Relaxed structures: MgY2ZrO6

One point defect at a time was put into MgY2ZrO6: O vacancy (site 2 of 3); O vacancy (site 3 of 3); Mg vacancy. The perfect cell has 40 atoms. Its lattice was held, and the atoms relaxed.

MgY2ZrO6 (P21/c), relaxed in r2SCAN:
{"group": "P2_1/c", "cell": {"a": 5.408, "b": 5.686, "c": 9.518, "beta": 123.49}, "sites": [["Mg", "2a", 0, 0, 0], ["O", "4e", 0.1274, 0.6948, 0.9361], ["O", "4e", 0.2341, 0.1978, 0.928], ["O", "4e", 0.3826, 0.5567, 0.752], ["Y", "4e", 0.2238, 0.5628, 0.2463], ["Zr", "2d", 0.5, 0, 0.5]]}

MgY2ZrO6 (P21/c), relaxed in PBEsol:
{"group": "P2_1/c", "cell": {"a": 5.383, "b": 5.662, "c": 9.478, "beta": 123.4}, "sites": [["Mg", "2a", 0, 0, 0], ["O", "4e", 0.1271, 0.6951, 0.9355], ["O", "4e", 0.232, 0.1985, 0.9262], ["O", "4e", 0.385, 0.558, 0.7525], ["Y", "4e", 0.2223, 0.5631, 0.2458], ["Zr", "2d", 0.5, 0, 0.5]]}

MgY2ZrO6 (P21/c), relaxed in r2SCAN+rVV10:
{"group": "P2_1/c", "cell": {"a": 5.396, "b": 5.682, "c": 9.478, "beta": 123.65}, "sites": [["Mg", "2a", 0, 0, 0], ["O", "4e", 0.1265, 0.6941, 0.9364], ["O", "4e", 0.2366, 0.1966, 0.9294], ["O", "4e", 0.3806, 0.5557, 0.7509], ["Y", "4e", 0.2252, 0.5635, 0.2468], ["Zr", "2d", 0.5, 0, 0.5]]}

A neutral O vacancy (site 2 of 3) in MgY2ZrO6 (P21/c), 40-atom cell, relaxed in r2SCAN:
39
Lattice="-5.4078 5.6864 -0.0357 -5.4078 -5.6864 -0.0357 0.1033 0 7.9381" pbc="T T T"
Zr -8.102 -2.795 -0.04
Mg -5.418 0.021 -0.016
O -6.439 -3.944 0.43
O -1.651 -1.131 0.496
O -6.478 1.702 0.529
O -7.053 -1.119 0.58
O -3.39 -3.159 1.949
Y -5.497 -2.477 1.909
O -10.077 -0.321 1.901
Y -2.559 0.349 1.936
O -3.383 2.507 1.94
Y -5.502 3.193 1.915
O -4.68 -0.325 2.005
Y -7.956 0.375 2.024
O -6.42 -3.966 3.33
O -1.598 -1.134 3.388
O -6.379 1.737 3.409
O -7.028 -1.097 3.471
Zr 0.033 0.008 3.933
Mg -2.653 -2.821 3.952
Zr -5.325 -0.005 3.967
Mg -2.646 2.825 3.957
O -9.078 1.099 4.359
O -4.291 -1.718 4.547
O -3.674 1.115 4.541
O -4.287 3.98 4.472
Y -8.154 -0.355 5.81
O -7.331 -2.532 5.938
O -6.039 0.328 5.927
O -0.619 0.307 5.907
Y -5.243 2.52 5.872
O -7.365 3.165 5.913
Y -5.207 -3.208 5.966
Y -2.733 -0.361 5.976
O -9.076 1.121 7.254
O -4.294 -1.739 7.445
O -4.286 3.917 7.383
Mg -10.699 -0.01 7.851
Zr -8.011 2.817 7.881

A neutral O vacancy (site 2 of 3) in MgY2ZrO6 (P21/c), 40-atom cell, relaxed in PBEsol:
39
Lattice="-5.3833 5.6625 -0.0395 -5.3833 -5.6625 -0.0395 0.1085 0 7.9136" pbc="T T T"
Zr -8.064 -2.77 -0.042
Mg -5.383 0.032 -0.016
O -6.412 -3.925 0.417
O -1.651 -1.125 0.484
O -6.456 1.69 0.541
O -7.018 -1.118 0.592
O -3.382 -3.151 1.939
Y -5.472 -2.464 1.889
O -10.019 -0.326 1.885
Y -2.542 0.348 1.918
O -3.377 2.488 1.929
Y -5.481 3.181 1.902
O -4.646 -0.332 2.005
Y -7.912 0.378 2.026
O -6.393 -3.954 3.292
O -1.583 -1.134 3.354
O -6.341 1.731 3.392
O -6.991 -1.092 3.461
Mg -2.638 -2.805 3.938
Zr 0.033 0.01 3.914
Mg -2.632 2.809 3.943
Zr -5.292 -0.005 3.958
O -9.033 1.093 4.331
O -4.264 3.968 4.459
O -4.262 -1.705 4.556
O -3.655 1.112 4.553
Y -8.116 -0.356 5.771
Y -5.216 2.512 5.844
O -7.29 -2.519 5.92
O -6.02 0.335 5.905
O -0.622 0.313 5.878
O -7.323 3.158 5.889
Y -5.178 -3.195 5.952
Y -2.717 -0.365 5.968
O -9.03 1.115 7.203
O -4.264 3.896 7.348
O -4.276 -1.74 7.429
Mg -10.642 -0.01 7.814
Zr -7.971 2.797 7.85

A neutral O vacancy (site 2 of 3) in MgY2ZrO6 (P21/c), 40-atom cell, relaxed in r2SCAN+rVV10:
39
Lattice="-5.3957 5.6815 -0.0318 -5.3957 -5.6815 -0.0318 0.0976 0 7.8906" pbc="T T T"
Zr -8.086 -2.8 -0.036
Mg -5.402 0.022 -0.013
O -6.422 -3.939 0.435
O -1.652 -1.124 0.496
O -6.454 1.708 0.522
O -7.045 -1.11 0.558
O -3.38 -3.151 1.95
Y -5.483 -2.471 1.906
O -10.061 -0.316 1.893
Y -2.557 0.352 1.938
O -3.371 2.51 1.938
Y -5.487 3.196 1.91
O -4.676 -0.319 1.981
Y -7.945 0.376 2.003
O -6.4 -3.958 3.33
O -7.019 -1.097 3.445
O -1.603 -1.129 3.381
O -6.365 1.74 3.398
Mg -2.651 -2.822 3.929
Zr -5.32 -0.005 3.942
Zr 0.035 0.007 3.916
Mg -2.641 2.825 3.936
O -9.055 1.096 4.348
O -4.282 3.971 4.442
O -4.292 -1.724 4.507
O -3.661 1.107 4.501
Y -8.135 -0.359 5.797
Y -5.239 2.512 5.84
Y -5.201 -3.209 5.928
O -7.322 -2.535 5.897
Y -2.729 -0.363 5.938
O -6.023 0.322 5.9
O -0.617 0.301 5.885
O -7.357 3.158 5.876
O -9.056 1.115 7.236
O -4.288 3.912 7.347
O -4.293 -1.737 7.401
Mg -10.684 -0.009 7.813
Zr -7.998 2.819 7.841

A neutral O vacancy (site 3 of 3) in MgY2ZrO6 (P21/c), 40-atom cell, relaxed in r2SCAN:
39
Lattice="-5.4078 5.6864 -0.0357 -5.4078 -5.6864 -0.0357 0.1033 0 7.9381" pbc="T T T"
Mg -10.805 -0.008 -0.06
Zr -2.744 2.847 -0.007
Zr -8.072 2.858 -0.049
O -6.432 -3.926 0.393
O -7.085 -1.124 0.477
O -6.434 1.727 0.526
O -1.626 -1.12 0.592
Y -5.488 -2.497 1.863
O -10.073 -0.32 1.918
Y -7.953 0.372 1.947
O -3.405 2.497 1.945
O -3.37 -3.152 1.966
O -4.705 -0.335 1.978
Y -2.586 0.338 2.02
Y -5.519 3.197 2.001
O -6.427 -3.975 3.3
O -7.05 -1.124 3.397
O -6.415 1.712 3.414
O -1.637 -1.095 3.48
Zr -5.346 -5.654 3.916
Mg -2.664 2.835 3.906
Mg -2.662 -2.842 3.981
Zr -5.374 -0.05 3.955
O -9.093 1.118 4.434
O -3.685 1.075 4.399
O -4.334 3.945 4.416
O -4.304 -1.726 4.566
Y -8.163 -0.344 5.887
Y -2.717 -0.322 5.892
O -6.049 0.323 5.911
O -0.594 0.32 5.926
Y -5.177 2.486 5.881
O -7.306 3.187 5.941
Y -5.191 -3.209 6.017
O -9.045 1.129 7.343
O -3.672 1.133 7.322
O -4.25 3.97 7.326
O -4.27 -1.741 7.457
Mg -5.314 0.008 7.893

A neutral O vacancy (site 3 of 3) in MgY2ZrO6 (P21/c), 40-atom cell, relaxed in PBEsol:
39
Lattice="-5.3833 5.6625 -0.0395 -5.3833 -5.6625 -0.0395 0.1085 0 7.9136" pbc="T T T"
Zr -2.751 2.823 -0.014
Zr -8.021 2.862 -0.039
Mg -5.375 5.649 -0.017
O -6.402 -3.899 0.356
O -7.068 -1.117 0.433
O -6.403 1.719 0.546
O -1.608 -1.118 0.638
Y -5.468 -2.482 1.822
O -10.009 -0.327 1.908
Y -7.905 0.372 1.91
O -3.391 2.477 1.919
O -3.364 -3.143 1.969
O -4.682 -0.339 1.968
Y -2.58 0.334 2.047
Y -5.491 3.183 2.019
O -6.391 -3.966 3.25
O -7.009 -1.128 3.331
O -6.386 1.702 3.41
O -1.632 -1.081 3.498
Zr -5.307 -5.619 3.898
Mg -8.01 -2.838 3.868
Zr -5.36 -0.069 3.942
Mg -2.655 -2.833 3.975
O -3.662 1.056 4.346
O -4.316 3.923 4.376
O -9.057 1.128 4.46
O -4.28 -1.714 4.584
Y -2.695 -0.315 5.842
Y -5.145 2.476 5.832
Y -8.131 -0.334 5.886
O -6.035 0.332 5.883
O -0.588 0.321 5.906
O -7.256 3.187 5.936
Y -5.147 -3.206 6.021
O -8.988 1.126 7.337
O -3.664 1.135 7.252
O -4.227 3.955 7.273
O -4.246 -1.74 7.452
Mg -5.284 0.013 7.853

A neutral O vacancy (site 3 of 3) in MgY2ZrO6 (P21/c), 40-atom cell, relaxed in r2SCAN+rVV10:
39
Lattice="-5.3957 5.6815 -0.0318 -5.3957 -5.6815 -0.0318 0.0976 0 7.8906" pbc="T T T"
Mg -10.783 -0.006 -0.054
Zr -2.733 2.844 -0.005
Zr -8.059 2.853 -0.047
O -6.414 -3.922 0.404
O -7.072 -1.118 0.472
O -6.412 1.731 0.514
O -1.631 -1.112 0.573
Y -5.474 -2.492 1.87
O -10.057 -0.314 1.907
Y -7.943 0.375 1.939
O -3.393 2.502 1.946
O -3.36 -3.144 1.96
O -4.7 -0.329 1.958
Y -2.584 0.343 2.002
Y -5.503 3.2 1.984
O -6.408 -3.963 3.308
O -7.044 -1.119 3.39
O -6.398 1.716 3.397
O -1.64 -1.092 3.457
Zr -5.336 -5.654 3.899
Zr -5.364 -0.044 3.932
Mg -2.66 2.832 3.897
Mg -2.656 -2.839 3.955
O -9.068 1.112 4.407
O -3.675 1.072 4.377
O -4.329 3.938 4.396
O -4.304 -1.732 4.52
Y -8.144 -0.35 5.859
Y -2.713 -0.328 5.865
O -6.035 0.318 5.886
O -0.593 0.314 5.902
Y -5.176 2.479 5.857
O -7.299 3.178 5.898
Y -5.191 -3.207 5.969
O -9.027 1.122 7.312
O -3.661 1.125 7.296
O -4.255 3.96 7.299
O -4.271 -1.741 7.405
Mg -5.306 0.005 7.851

A neutral Mg vacancy in MgY2ZrO6 (P21/c), 40-atom cell, spin-polarized, relaxed in r2SCAN:
39
Lattice="-5.4078 5.6864 -0.0357 -5.4078 -5.6864 -0.0357 0.1033 0 7.9381" pbc="T T T"
Zr -2.704 -2.843 -0.018
Mg -5.408 0 -0.036
Mg 0 0 0
Zr -2.704 2.843 -0.018
O -6.462 -3.973 0.531
O -6.461 1.714 0.507
O -7.037 -1.152 0.608
O -1.659 -1.122 0.592
O -3.498 2.466 1.828
O -3.407 -3.165 1.941
O -10.093 -0.327 1.922
Y -5.545 3.213 1.939
Y -5.546 -2.483 1.979
O -4.69 -0.327 1.97
Y -7.987 0.383 1.959
Y -2.564 0.42 2.093
O -6.38 -4.008 3.356
O -6.399 1.746 3.394
O -1.633 -1.107 3.489
O -7.041 -1.017 3.478
Zr -5.356 0 3.933
Mg -2.652 -2.843 3.951
Zr 0.052 0 3.969
O -3.672 1.017 4.389
O -9.079 1.107 4.377
O -4.313 -1.746 4.473
O -4.332 4.008 4.51
Y -8.148 -0.42 5.774
Y -5.167 -3.213 5.928
Y -2.725 -0.383 5.908
O -6.023 0.327 5.896
O -0.62 0.327 5.945
Y -5.166 2.483 5.887
O -7.305 3.165 5.926
O -7.215 -2.466 6.039
O -9.053 1.122 7.275
O -3.675 1.152 7.259
O -4.25 3.973 7.336
O -4.251 -1.714 7.36

A neutral Mg vacancy in MgY2ZrO6 (P21/c), 40-atom cell, spin-polarized, relaxed in PBEsol:
39
Lattice="-5.3833 5.6625 -0.0395 -5.3833 -5.6625 -0.0395 0.1085 0 7.9136" pbc="T T T"
Zr -2.692 -2.831 -0.02
Mg -5.383 0 -0.039
Mg 0 0 0
Zr -2.692 2.831 -0.02
O -6.441 -3.964 0.544
O -6.444 1.696 0.521
O -7 -1.157 0.626
O -1.646 -1.127 0.618
O -3.501 2.442 1.808
O -3.411 -3.161 1.926
O -10.033 -0.336 1.912
Y -5.524 3.199 1.929
Y -5.541 -2.471 1.988
O -4.657 -0.334 1.963
Y -7.936 0.378 1.966
Y -2.549 0.433 2.104
O -6.357 -3.997 3.335
O -6.369 1.74 3.373
O -1.623 -1.104 3.481
O -7.01 -1.016 3.461
Mg -2.637 -2.831 3.937
Zr -5.329 0 3.917
Zr 0.054 0 3.957
O -3.648 1.016 4.374
O -9.035 1.104 4.353
O -4.289 -1.74 4.462
O -4.301 3.997 4.5
Y -8.109 -0.433 5.73
Y -5.118 2.471 5.847
Y -5.134 -3.199 5.906
Y -2.722 -0.378 5.869
O -6.001 0.334 5.872
O -0.625 0.336 5.923
O -7.247 3.161 5.909
O -7.157 -2.442 6.026
O -9.013 1.127 7.217
O -3.658 1.157 7.208
O -4.214 -1.696 7.314
O -4.217 3.964 7.29

A neutral Mg vacancy in MgY2ZrO6 (P21/c), 40-atom cell, spin-polarized, relaxed in r2SCAN+rVV10:
39
Lattice="-5.3957 5.6815 -0.0318 -5.3957 -5.6815 -0.0318 0.0976 0 7.8906" pbc="T T T"
Zr -2.698 -2.841 -0.016
Mg -5.396 0 -0.032
Mg 0 0 0
Zr -2.698 2.841 -0.016
O -6.44 -3.964 0.528
O -6.438 1.72 0.507
O -7.026 -1.143 0.591
O -1.664 -1.113 0.579
O -3.47 2.485 1.841
O -3.398 -3.158 1.94
O -10.079 -0.316 1.909
Y -7.975 0.384 1.945
Y -5.526 3.215 1.935
Y -5.532 -2.476 1.974
O -4.682 -0.32 1.954
Y -2.564 0.422 2.076
O -6.368 -3.993 3.366
O -6.381 1.749 3.386
O -1.637 -1.102 3.469
O -7.032 -1.019 3.462
Mg -2.649 -2.841 3.929
Zr -5.347 0 3.914
Zr 0.049 0 3.945
O -4.313 -1.749 4.441
O -3.661 1.019 4.365
O -9.057 1.102 4.358
O -4.326 3.993 4.461
Y -8.13 -0.422 5.751
Y -5.168 -3.215 5.892
Y -2.719 -0.384 5.882
O -6.012 0.32 5.873
O -0.615 0.316 5.918
Y -5.162 2.476 5.853
O -7.296 3.158 5.887
O -7.224 -2.485 5.986
O -9.03 1.113 7.248
O -3.668 1.143 7.236
O -4.256 -1.72 7.32
O -4.254 3.964 7.299
